Relaxed surfaces of Sc2CBr (P63/mmc)

Miller indices refer to the conventional cell with roughly a = 3.4 Å, c = 13.1 Å. A slab's termination, or an adsorbate's site, needn't be the most stable one. Unless it was free, the lattice is the bulk crystal's, which may come from another functional.

A (0001) slab (4 Br, 4 C and 8 Sc atoms), relaxed in r2SCAN:
16
Lattice="3.4698 0 0 0 6.0099 0 0 0 27.9297" pbc="T T F"
Br 1.735 5.069 7.567
Sc 0 4.06 9.538
Sc 1.735 0.931 9.586
C 1.735 3.008 10.683
C 0 5.993 10.732
Sc 0 2.024 11.792
Sc 1.735 4.969 11.865
Br 1.735 0.991 13.964
Br 0 3.996 13.965
Sc 0 1.965 16.065
Sc 1.735 5.029 16.138
C 0 0.003 17.247
C 1.735 2.988 17.197
Sc 0 3.936 18.344
Sc 1.735 1.055 18.392
Br 0 2.064 20.363

A (10-12) slab (8 Br, 8 C and 16 Sc atoms), relaxed in r2SCAN:
32
Lattice="3.4698 0 0 0 14.3489 0 0 0 25.8543" pbc="T T F"
Sc 0 9.933 7.613
Br 0 7.162 8.047
Sc 1.735 4.846 8.662
C 1.735 10.388 8.824
C 0 3.578 9.031
Br 0 14.229 9.081
Sc 1.735 2.011 9.398
Sc 1.735 8.624 10.198
Sc 0 11.114 10.241
Br 1.735 5.975 11.168
Sc 0 3.629 11.283
C 0 9.276 11.548
C 1.735 2.18 11.622
Sc 0 0.713 11.926
Br 1.735 12.695 11.884
Sc 1.735 9.928 12.9
Sc 0 7.443 12.954
Sc 1.735 2.309 13.928
Br 0 4.675 13.971
C 0 0.842 14.232
C 1.735 8.095 14.307
Sc 1.735 13.742 14.571
Br 0 11.396 14.687
Sc 1.735 6.257 15.613
Sc 0 8.746 15.656
Sc 0 1.011 16.456
Br 1.735 3.141 16.773
C 1.735 13.792 16.823
C 0 6.983 17.03
Sc 0 12.524 17.193
Br 1.735 10.209 17.807
Sc 1.735 7.438 18.242

A (0001) slab (2 Br, 2 C and 4 Sc atoms), relaxed in r2SCAN with the first 3 atoms held:
8
Lattice="3.4698 0 0 -1.7349 3.0049 0 0 0 25.8054" pbc="T T F"
Br 0 2.003 11.841
Sc 1.735 1.002 13.965
C 0 0 15.098
Sc 0 2.003 7.439
C 0 0 8.563
Sc 1.735 1.002 9.7
Sc 0 2.003 16.35
Br 1.735 1.002 18.181

A (10-13) slab (10 Br, 10 C and 20 Sc atoms), relaxed in r2SCAN with the first 15 atoms held:
40
Lattice="3.4698 0 0 1.7349 15.8442 0 0 0 27.7214" pbc="T T F"
Sc 1.735 0.02 12.446
Sc 3.47 5.224 12.392
Br 1.735 10.544 12.419
C 1.735 14.363 12.625
Br 3.47 2.337 12.831
Sc 3.47 12.861 12.804
Sc 1.735 7.658 12.858
C 1.735 5.586 13.861
Sc 1.735 3.514 14.863
Br 3.47 8.835 14.89
Sc 1.735 14.155 14.917
C 3.47 12.653 15.096
Br 1.735 0.628 15.302
Sc 3.47 5.948 15.329
Sc 1.735 11.152 15.275
Sc 3.47 8.485 7.688
C 1.735 8.887 8.966
Br 3.47 12.461 9.818
Sc 1.735 6.887 9.923
Sc 3.47 1.638 10.134
Br 1.735 4.042 10.093
C 1.735 0.306 10.251
Sc 3.47 9.367 10.427
Sc 1.735 14.537 10.388
C 3.47 7.287 11.406
C 3.47 3.885 16.328
Sc 3.47 1.818 17.278
Br 1.735 7.07 17.355
Sc 3.47 12.505 17.433
C 1.735 10.934 17.54
Sc 3.47 9.447 17.639
Sc 1.735 4.276 17.777
Br 1.735 14.667 17.774
C 1.735 2.3 18.801
C 3.47 9.069 19.843
Sc 1.735 10.712 19.771
Sc 1.735 7.76 20.004
Sc 3.47 2.523 20.07
Br 3.47 5.344 20.182
Br 3.47 12.67 20.423

A (20-23) slab (16 Br, 16 C and 32 Sc atoms), relaxed in r2SCAN with the first 31 atoms held:
64
Lattice="3.4698 0 0 1.7349 27.5746 0 0 0 27.6946" pbc="T T F"
Sc 1.735 2.794 11.694
Sc 3.47 12.075 11.725
Br 1.735 21.222 11.71
C 3.47 24.627 11.828
Br 3.47 0.459 11.946
Sc 1.735 9.606 11.931
Sc 3.47 18.887 11.962
C 1.735 17.488 12.538
Br 1.735 6.943 13.13
Sc 3.47 16.09 13.114
Sc 1.735 25.371 13.145
C 3.47 10.349 13.248
Sc 3.47 4.608 13.382
Br 1.735 13.755 13.366
Sc 3.47 22.902 13.351
C 1.735 3.21 13.958
Sc 3.47 1.811 14.534
Br 3.47 20.239 14.55
Sc 1.735 11.092 14.565
C 1.735 23.645 14.668
Sc 3.47 8.623 14.771
Sc 1.735 17.904 14.802
Br 3.47 27.051 14.786
C 3.47 16.506 15.378
Br 3.47 5.961 15.969
Sc 1.735 15.108 15.954
Sc 3.47 24.388 15.985
C 1.735 9.367 16.088
Sc 1.735 3.626 16.222
Br 3.47 12.772 16.206
Sc 1.735 21.919 16.191
Br 1.735 9.003 7.258
Sc 3.47 6.624 7.931
Sc 3.47 24.886 7.873
C 1.735 5.37 8.414
Br 3.47 22.15 8.539
Br 1.735 1.668 8.923
Sc 3.47 3.831 8.949
C 1.735 25.467 9.031
Sc 3.47 10.496 9.233
Sc 1.735 19.815 9.301
C 3.47 18.573 9.763
Br 3.47 7.959 10.312
Br 3.47 14.89 10.336
Sc 1.735 17.051 10.344
C 1.735 11.197 10.385
Sc 3.47 26.337 10.371
Sc 1.735 5.622 10.642
Sc 1.735 23.835 10.553
C 3.47 4.214 11.143
C 3.47 2.159 16.771
Sc 1.735 0.88 17.201
Sc 3.47 10.163 17.369
Sc 1.735 7.697 17.501
C 3.47 22.788 17.518
Sc 3.47 16.944 17.573
Br 1.735 19.104 17.576
Br 1.735 26.122 17.965
C 1.735 15.419 18.152
Sc 3.47 14.178 18.615
Sc 1.735 23.392 18.667
C 3.47 8.484 18.876
Br 1.735 11.825 19.372
Sc 1.735 9.081 20.034

A (10-11) slab (8 Br, 8 C and 16 Sc atoms), relaxed in r2SCAN with the first 13 atoms held:
32
Lattice="3.4698 0 0 1.7349 13.3717 0 0 0 27.599" pbc="T T F"
C 3.47 11.346 11.609
Br 1.735 7.947 11.853
Sc 3.47 5.652 12.351
Sc 1.735 12.225 12.839
C 1.735 4.322 13.073
Sc 3.47 9.792 13.306
Sc 3.47 2.993 13.794
Br 1.735 0.698 14.293
C 1.735 10.671 14.537
Br 3.47 7.271 14.781
Sc 1.735 4.976 15.279
Sc 3.47 11.55 15.767
C 3.47 3.647 16.001
Sc 3.47 11.148 7.629
Br 3.47 8.519 8.589
C 1.735 11.871 8.711
Sc 1.735 6.324 9.599
Sc 3.47 12.817 9.976
C 3.47 5.115 10.176
Sc 1.735 10.401 10.422
Sc 1.735 3.728 10.903
Br 3.47 1.439 11.082
Sc 1.735 9.138 16.261
Sc 1.735 2.293 16.637
Br 3.47 0.004 17.204
C 3.47 10.148 17.489
Br 1.735 6.415 17.93
Sc 3.47 4.256 18.132
Sc 1.735 10.977 18.555
C 1.735 2.783 18.828
Sc 3.47 1.584 19.434
Br 3.47 12.665 20.363

A (10-10) slab (8 Br, 8 C and 16 Sc atoms), relaxed in r2SCAN:
32
Lattice="3.4698 0 0 0 13.0297 0 0 0 27.9214" pbc="T T F"
Br 1.735 9.772 7.25
Sc 0 7.818 8.677
Sc 0 11.726 8.677
C 1.735 6.759 9.517
C 1.735 12.786 9.517
Sc 0 0.977 10.481
Sc 0 5.537 10.481
Br 0 9.772 10.578
Br 1.735 3.257 10.986
Sc 1.735 7.723 11.573
Sc 1.735 11.822 11.573
C 0 6.547 12.483
C 0 12.997 12.483
Sc 1.735 1.123 13.409
Sc 1.735 5.392 13.409
Br 1.735 9.772 13.658
Br 0 3.257 14.263
Sc 0 7.637 14.512
Sc 0 11.907 14.512
C 1.735 0.032 15.438
C 1.735 6.482 15.438
Sc 0 1.208 16.348
Sc 0 5.307 16.348
Br 0 9.772 16.935
Br 1.735 3.257 17.344
Sc 1.735 7.492 17.441
Sc 1.735 12.052 17.441
C 0 0.244 18.404
C 0 6.271 18.404
Sc 1.735 1.304 19.244
Sc 1.735 5.211 19.244
Br 0 3.257 20.671

A (20-21) slab (14 Br, 14 C and 28 Sc atoms), relaxed in r2SCAN with the first 25 atoms held:
56
Lattice="3.4698 0 0 1.7349 26.2321 0 0 0 27.3436" pbc="T T F"
Sc 1.735 19.968 11.441
C 3.47 12.255 11.56
Sc 1.735 4.543 11.679
Sc 1.735 24.189 11.928
Br 1.735 8.905 12.182
C 3.47 18.727 12.306
Br 3.47 2.318 12.431
Sc 1.735 13.266 12.685
Sc 3.47 6.68 12.934
C 3.47 25.199 13.053
Sc 1.735 17.487 13.172
Sc 3.47 10.9 13.42
Br 1.735 21.849 13.674
C 1.735 5.439 13.799
Br 3.47 15.262 13.923
Sc 1.735 26.21 14.177
Sc 3.47 19.624 14.426
C 1.735 11.911 14.545
Sc 3.47 4.199 14.664
Sc 3.47 23.844 14.913
Br 3.47 8.561 15.167
C 1.735 18.383 15.291
Br 1.735 1.974 15.416
Sc 3.47 12.922 15.67
Sc 1.735 6.335 15.919
Br 1.735 22.602 7.474
Sc 3.47 11.599 7.633
C 1.735 12.445 8.625
Sc 3.47 20.412 8.621
Br 3.47 9.094 8.889
Sc 3.47 24.464 9.096
C 1.735 19.247 9.322
Sc 3.47 13.533 9.772
Sc 1.735 7.001 10.126
C 1.735 25.44 10.051
Sc 3.47 17.931 10.185
Sc 1.735 11.181 10.487
Br 1.735 15.658 10.623
Br 3.47 22.214 10.688
C 3.47 5.843 10.817
Sc 1.735 0.266 11.207
C 1.735 24.989 16.041
Sc 3.47 17.106 16.071
Sc 1.735 10.614 16.367
C 3.47 5.013 16.782
Br 1.735 14.885 16.892
Br 3.47 21.34 16.899
Sc 3.47 25.941 17.003
Sc 1.735 19.22 17.343
Sc 1.735 3.833 17.476
C 3.47 11.678 17.535
C 3.47 17.829 18.196
Sc 1.735 12.639 18.493
Br 3.47 1.619 18.61
Sc 1.735 16.703 18.929
Br 3.47 14.522 20.103

A (10-15) slab (12 Br, 12 C and 24 Sc atoms), relaxed in r2SCAN with the first 29 atoms held:
48
Lattice="3.4698 0 0 1.7349 19.8875 0 0 0 30.3576" pbc="T T F"
Sc 1.735 11.306 11.716
C 3.47 12.805 11.915
Sc 1.735 14.304 12.115
Sc 1.735 3.982 12.443
Br 1.735 6.887 12.736
C 1.735 1.726 12.9
Br 3.47 16.453 13.064
Sc 3.47 19.358 13.356
Sc 3.47 9.036 13.684
C 1.735 10.535 13.884
Sc 3.47 12.034 14.084
Sc 3.47 1.712 14.412
Br 3.47 4.617 14.704
C 1.735 19.344 14.869
Br 1.735 14.182 15.033
Sc 1.735 17.088 15.325
Sc 1.735 6.766 15.653
C 3.47 8.265 15.853
Sc 1.735 9.764 16.053
Sc 3.47 19.329 16.381
Br 1.735 2.347 16.673
C 3.47 17.073 16.837
Br 3.47 11.912 17.001
Sc 3.47 14.818 17.294
Sc 3.47 4.495 17.622
C 1.735 5.994 17.822
Sc 3.47 7.494 18.021
Sc 1.735 17.059 18.35
Br 3.47 0.077 18.642
Sc 3.47 5.873 7.611
C 1.735 5.985 8.931
Sc 1.735 3.828 9.449
Sc 3.47 6.168 10.488
Br 3.47 9.374 10.694
C 3.47 3.953 10.975
Sc 3.47 1.68 11.401
Br 1.735 9.469 18.792
C 1.735 14.917 18.888
Sc 1.735 2.244 19.495
C 3.47 3.698 19.751
Sc 1.735 5.279 20.067
Sc 3.47 14.825 20.167
Br 3.47 7.171 20.879
Br 3.47 17.537 20.943
Sc 3.47 0.02 21.368
C 1.735 1.33 21.53
Sc 3.47 2.938 21.879
Br 1.735 4.631 23.019

A (21-34) slab (20 Br, 20 C and 40 Sc atoms), relaxed in r2SCAN with the first 36 atoms held:
80
Lattice="9.1802 0 0 3.9344 13.799 0 0 0 27.0699" pbc="T T F"
Sc 3.934 3.087 11.367
C 1.967 4.282 11.382
Sc 9.18 5.477 11.398
C 8.525 11.182 11.382
Br 7.213 7.607 11.74
Sc 3.279 9.862 11.724
Br 2.623 0.583 12.097
Sc 10.492 12.127 12.113
Sc 9.836 2.714 12.439
C 7.869 3.908 12.455
Sc 5.902 5.103 12.47
C 5.246 10.808 12.455
Br 3.934 7.233 12.812
Sc 9.18 9.488 12.797
Br 8.525 0.209 13.17
Sc 7.213 11.753 13.185
Sc 6.557 2.34 13.512
C 4.59 3.534 13.527
Sc 2.623 4.729 13.543
C 11.147 10.434 13.527
Br 9.836 6.859 13.885
Sc 5.902 9.114 13.869
Br 9.18 13.634 14.242
Sc 3.934 11.379 14.258
Sc 3.279 1.966 14.584
C 1.311 3.16 14.6
Sc 8.525 4.355 14.615
C 7.869 10.06 14.6
Sc 2.623 8.741 14.942
Br 6.557 6.485 14.957
Sc 9.836 11.005 15.33
Br 5.902 13.26 15.315
Sc 9.18 1.592 15.656
C 7.213 2.786 15.672
Sc 5.246 3.981 15.688
C 4.59 9.686 15.672
Br 11.062 10.606 7.068
Br 8.004 8.434 7.978
Sc 4.353 4.319 8.211
Sc 9.881 6.401 8.261
Br 3.344 1.815 8.529
C 2.518 5.324 8.457
Sc 3.979 11.104 8.702
Sc 1.312 3.729 9.331
C 8.592 5.072 9.323
Sc 6.716 6.189 9.251
Br 4.629 8.494 9.343
C 5.815 11.879 9.537
Sc 9.987 10.633 9.592
Br 9.103 1.432 9.773
Sc 7.635 12.854 9.994
C 5.236 4.708 10.233
Sc 7.239 3.442 10.335
Sc 3.255 5.886 10.4
C 11.848 11.47 10.374
Br 10.495 8.033 10.535
Sc 6.519 10.197 10.683
Br 5.863 1.025 10.917
Sc 4.557 12.54 11.149
Sc 8.505 8.388 15.98
Br 3.335 6.054 16.241
Sc 6.569 10.7 16.359
Br 11.762 12.857 16.496
Sc 5.774 1.296 16.732
C 3.851 2.322 16.677
Sc 1.971 3.664 16.671
C 10.485 9.296 16.83
Sc 5.283 8.012 16.935
Sc 3.353 10.346 17.424
Br 9.204 5.685 17.522
C 0.739 2.129 17.583
Sc 2.507 0.971 17.708
C 7.163 9.059 17.746
Sc 8.069 3.174 17.78
Br 8.535 12.651 17.871
Sc 11.307 7.827 18.281
Sc 9.028 9.928 18.426
C 4.061 8.653 18.594
Br 5.17 11.979 18.905
Sc 5.833 9.399 19.409

A (10-17) slab (14 Br, 14 C and 28 Sc atoms), relaxed in r2SCAN with the first 31 atoms held:
56
Lattice="3.4698 0 0 1.7349 24.7432 0 0 0 29.4455" pbc="T T F"
C 1.735 9.416 11.842
Sc 1.735 11.716 11.75
Sc 1.735 7.116 11.933
Sc 1.735 19.062 12.197
Br 1.735 14.537 12.501
C 3.47 20.51 12.633
Br 3.47 1.74 12.765
Sc 1.735 21.958 13.069
Sc 3.47 9.161 13.333
C 3.47 6.861 13.424
Sc 3.47 4.562 13.516
Sc 3.47 16.508 13.78
Br 3.47 11.983 14.084
C 1.735 17.956 14.215
Br 3.47 23.929 14.347
Sc 3.47 19.404 14.651
Sc 1.735 6.607 14.915
C 1.735 4.307 15.007
Sc 1.735 2.007 15.098
Sc 1.735 13.953 15.362
Br 1.735 9.428 15.666
C 3.47 15.401 15.798
Br 1.735 21.374 15.93
Sc 1.735 16.849 16.234
Sc 3.47 4.052 16.497
C 3.47 1.752 16.589
Sc 1.735 24.196 16.681
Sc 3.47 11.398 16.944
Br 3.47 6.874 17.248
C 1.735 12.847 17.38
Br 3.47 18.82 17.512
Sc 1.735 1.825 7.576
Br 1.735 9.715 7.95
C 3.47 3.361 8.089
Sc 1.735 4.639 8.495
Sc 1.735 12.124 8.936
Sc 1.735 24.115 9.02
Br 3.47 6.849 9.466
C 1.735 0.806 9.569
Sc 3.47 2.222 10.013
C 3.47 11.869 10.216
Sc 3.47 9.617 10.28
Sc 3.47 21.56 10.609
C 1.735 23.018 11.056
Br 1.735 4.299 11.225
Sc 3.47 24.443 11.523
Sc 3.47 14.295 17.803
C 3.47 23.91 18.135
Sc 1.735 1.558 18.17
Sc 3.47 21.647 18.158
Br 1.735 4.18 18.645
C 1.735 21.454 19.69
Sc 1.735 23.722 19.725
Br 3.47 1.568 20.344
Sc 3.47 21.151 20.96
Br 3.47 23.49 22.04

A (1 0 -1 13) slab (22 Br, 22 C and 44 Sc atoms), relaxed in r2SCAN with the first 37 atoms held:
88
Lattice="3.4698 0 0 1.7349 41.1799 0 0 0 27.1916" pbc="T T F"
Sc 1.735 10.576 11.412
Br 3.47 3.253 11.615
C 1.735 33.9 11.694
Br 1.735 23.368 11.773
Sc 3.47 16.044 11.977
Sc 1.735 36.159 12.135
C 3.47 11.885 12.17
Sc 3.47 28.791 12.204
Sc 3.47 7.726 12.362
Br 1.735 0.402 12.566
C 3.47 31.05 12.645
Br 3.47 20.517 12.724
Sc 1.735 13.194 12.928
C 1.735 9.035 13.12
Sc 3.47 33.309 13.086
Sc 1.735 25.94 13.155
Sc 1.735 4.875 13.313
Br 1.735 38.732 13.517
C 1.735 28.199 13.596
Br 1.735 17.667 13.675
Sc 3.47 10.343 13.878
Sc 1.735 30.458 14.037
C 3.47 6.184 14.071
Sc 3.47 23.09 14.106
Sc 3.47 2.025 14.264
C 3.47 25.349 14.547
Br 3.47 35.881 14.467
Br 3.47 14.816 14.626
Sc 1.735 7.493 14.829
C 1.735 3.334 15.022
Sc 3.47 27.608 14.988
Sc 1.735 20.239 15.056
Sc 3.47 40.354 15.215
Br 1.735 33.031 15.418
C 1.735 22.498 15.497
Br 1.735 11.966 15.577
Sc 3.47 4.642 15.78
Sc 3.47 1.523 7.506
Sc 1.735 21.818 7.688
Br 3.47 15.127 7.771
Br 1.735 35.108 7.992
Sc 3.47 40.113 8.431
C 3.47 23.194 8.539
Sc 3.47 19.119 8.557
C 1.735 1.094 8.743
Br 1.735 11.986 8.886
Br 3.47 32.055 9.037
Sc 1.735 24.36 9.222
C 1.735 20.383 9.404
Sc 1.735 37.307 9.407
Sc 1.735 16.239 9.497
C 1.735 39.612 9.844
Br 3.47 9.071 9.945
Br 1.735 29.116 10.074
Sc 3.47 21.66 10.164
Sc 3.47 34.487 10.202
Sc 3.47 0.678 10.28
C 3.47 17.584 10.319
Sc 3.47 13.399 10.366
Br 3.47 26.177 10.735
C 3.47 36.752 10.798
Br 1.735 6.176 10.911
Sc 1.735 18.843 11.053
Sc 1.735 31.627 11.139
C 1.735 14.753 11.237
Sc 3.47 39.014 11.215
Sc 1.735 24.797 15.923
C 3.47 0.484 15.979
Sc 3.47 17.435 15.967
Sc 1.735 37.591 16.098
Br 3.47 30.066 16.178
Br 3.47 8.927 16.354
C 3.47 19.678 16.424
Sc 1.735 1.767 16.738
Sc 1.735 14.619 16.938
Sc 3.47 21.898 16.886
C 3.47 38.852 16.871
Sc 3.47 34.865 17.002
C 1.735 16.867 17.344
Br 1.735 27.044 17.255
Br 1.735 5.739 17.529
C 1.735 36.018 17.696
Sc 1.735 40.14 17.728
Sc 1.735 19.125 17.836
C 3.47 14.217 18.471
Sc 3.47 37.389 18.561
Sc 3.47 16.4 18.784
Sc 1.735 13.785 19.71

A (1 0 -1 12) slab (20 Br, 20 C and 40 Sc atoms), relaxed in r2SCAN with the first 35 atoms held:
80
Lattice="3.4698 0 0 0 38.3411 0 0 0 27.2432" pbc="T T F"
Sc 1.735 27.924 11.535
Br 1.735 2.379 11.579
Sc 1.735 15.175 11.624
Sc 0 7.811 11.875
Br 0 20.607 11.92
Sc 0 33.404 11.964
C 0 10.08 12.26
C 0 29.251 12.26
Sc 0 12.349 12.645
Sc 0 25.098 12.556
Br 0 37.894 12.6
Sc 1.735 4.985 12.896
Br 1.735 17.781 12.941
Sc 1.735 30.578 12.985
C 1.735 7.254 13.281
C 1.735 26.425 13.281
Sc 1.735 22.271 13.577
Br 1.735 35.068 13.622
Sc 1.735 9.523 13.666
Sc 0 2.159 13.918
Br 0 14.955 13.962
Sc 0 27.752 14.006
C 0 4.428 14.302
C 0 23.599 14.302
Sc 0 19.445 14.598
Br 0 32.242 14.643
Sc 0 6.697 14.687
Sc 1.735 37.674 14.939
Br 1.735 12.129 14.983
Sc 1.735 24.926 15.028
C 1.735 1.602 15.324
C 1.735 20.772 15.324
Sc 1.735 16.619 15.619
Sc 1.735 3.871 15.708
Br 1.735 29.416 15.664
Sc 1.735 0.728 7.534
Br 1.735 13.966 7.537
Br 0 32.377 7.786
Sc 0 19.005 7.979
C 0 2.124 8.35
Sc 0 36.393 8.469
Br 0 10.98 8.642
Sc 1.735 16.249 8.828
Sc 1.735 3.307 9.004
Br 1.735 29.269 8.977
C 1.735 18.469 9.159
C 1.735 37.677 9.285
Sc 1.735 33.536 9.48
Br 1.735 8.077 9.742
Sc 0 13.445 9.74
Sc 0 0.632 10.013
Br 0 26.382 10.107
C 0 15.755 10.269
C 0 34.902 10.268
Sc 0 30.72 10.419
Br 0 5.159 10.469
Sc 1.735 10.617 10.746
Sc 0 18.017 10.672
Sc 1.735 36.178 10.971
Br 1.735 23.511 11.14
C 1.735 12.927 11.252
C 1.735 32.093 11.258
Br 0 9.181 15.818
Sc 0 34.898 15.92
Sc 0 22.065 16.054
C 0 17.952 16.319
C 0 37.149 16.32
Sc 0 13.965 16.551
Sc 0 1.037 16.73
Br 0 26.24 16.651
Br 1.735 6.176 16.96
Sc 1.735 32.115 16.967
Sc 1.735 19.255 17.11
C 1.735 15.117 17.249
C 1.735 34.366 17.311
Sc 1.735 36.633 17.747
Sc 0 16.52 18.061
C 0 31.748 18.505
Sc 0 33.94 18.766
Sc 1.735 31.355 19.76

A (11-23) slab (28 Br, 28 C and 56 Sc atoms), relaxed in r2SCAN:
112
Lattice="6.0099 0 0 0 28.0615 0 0 0 26.2129" pbc="T T F"
Br 3.96 15.269 7.338
Sc 4.26 24.446 7.455
Sc 1.11 10.622 7.652
Br 5.068 21.859 7.866
Br 1.957 8.051 7.951
C 0.037 25.307 8.103
Sc 1.883 26.31 8.131
Sc 4.77 3.307 8.298
C 2.905 11.448 8.31
Sc 4.664 12.561 8.33
Br 3.862 0.693 8.521
Sc 1.933 16.995 8.456
C 2.984 4.147 8.973
Sc 1.172 5.199 9.029
C 0.104 18.001 9.001
Br 0.975 14.526 9.096
Sc 1.011 23.638 9.069
Sc 3.922 9.781 9.214
Sc 4.349 19.119 9.154
C 3.052 24.824 9.333
C 5.941 10.938 9.526
Br 2.102 21.165 9.721
Br 5.003 7.272 9.77
Sc 1.996 2.467 9.872
Sc 5.065 16.362 9.934
Sc 5.044 25.857 9.911
C 5.969 3.596 10.179
Sc 1.922 11.94 10.151
C 3.089 17.525 10.27
Br 0.955 27.938 10.401
Sc 4.022 23.084 10.605
Sc 0.924 9.154 10.735
Sc 3.987 4.622 10.806
Br 3.992 13.838 10.812
Sc 1.084 18.537 10.831
C 0.036 24.152 11.024
C 2.953 10.197 11.204
Sc 4.983 1.835 11.407
Br 5.084 20.526 11.446
Sc 2.044 25.203 11.442
Br 1.967 6.572 11.467
Sc 2.031 15.782 11.586
Sc 4.958 11.234 11.659
C 2.975 2.867 11.863
C 0.049 16.854 11.99
Br 3.976 27.288 12.119
Sc 1.073 22.474 12.201
Sc 0.971 3.9 12.322
Sc 3.985 8.472 12.308
Sc 4.071 17.9 12.387
Br 0.983 13.22 12.493
C 3.053 23.539 12.624
C 5.968 9.527 12.777
Sc 1.955 1.151 12.984
Sc 5.042 24.589 13.03
Br 5.004 5.857 13.106
Br 2.094 19.888 13.106
Sc 1.955 10.564 13.229
Sc 5.042 15.187 13.183
C 5.968 2.188 13.436
C 3.053 16.237 13.589
Br 0.983 26.556 13.72
Sc 4.071 21.876 13.826
Sc 3.985 3.242 13.905
Sc 0.971 7.815 13.891
Sc 1.073 17.302 14.012
Br 3.976 12.488 14.094
C 0.049 22.922 14.223
C 2.975 8.847 14.35
Sc 4.958 0.481 14.554
Sc 2.031 23.994 14.627
Br 1.967 5.143 14.746
Sc 4.983 9.88 14.806
Sc 2.044 14.573 14.771
Br 5.084 19.25 14.767
C 2.953 1.518 15.009
C 0.036 15.624 15.189
Sc 3.987 7.093 15.407
Sc 1.084 21.239 15.382
Br 3.992 25.938 15.401
Sc 0.924 2.561 15.478
Sc 4.022 16.692 15.608
Br 0.955 11.838 15.812
C 3.089 22.251 15.943
C 5.969 8.119 16.034
Sc 1.922 27.836 16.062
Sc 1.996 9.248 16.341
Sc 5.044 13.919 16.302
Sc 5.065 23.414 16.278
Br 5.003 4.442 16.443
Br 2.102 18.611 16.492
C 5.941 0.777 16.687
C 3.052 14.953 16.88
Sc 3.922 1.934 16.999
Sc 1.011 16.138 17.144
Sc 4.349 20.657 17.059
Br 0.975 25.25 17.117
Sc 1.172 6.516 17.184
C 2.984 7.568 17.239
C 0.104 21.775 17.212
Br 3.862 11.021 17.692
Sc 1.933 22.781 17.757
C 2.905 0.266 17.903
Sc 4.77 8.408 17.915
Sc 4.664 27.215 17.883
Sc 1.883 13.466 18.082
C 0.037 14.469 18.11
Br 1.957 3.664 18.262
Br 5.068 17.917 18.347
Sc 1.11 1.093 18.561
Sc 4.26 15.33 18.758
Br 3.96 24.507 18.875
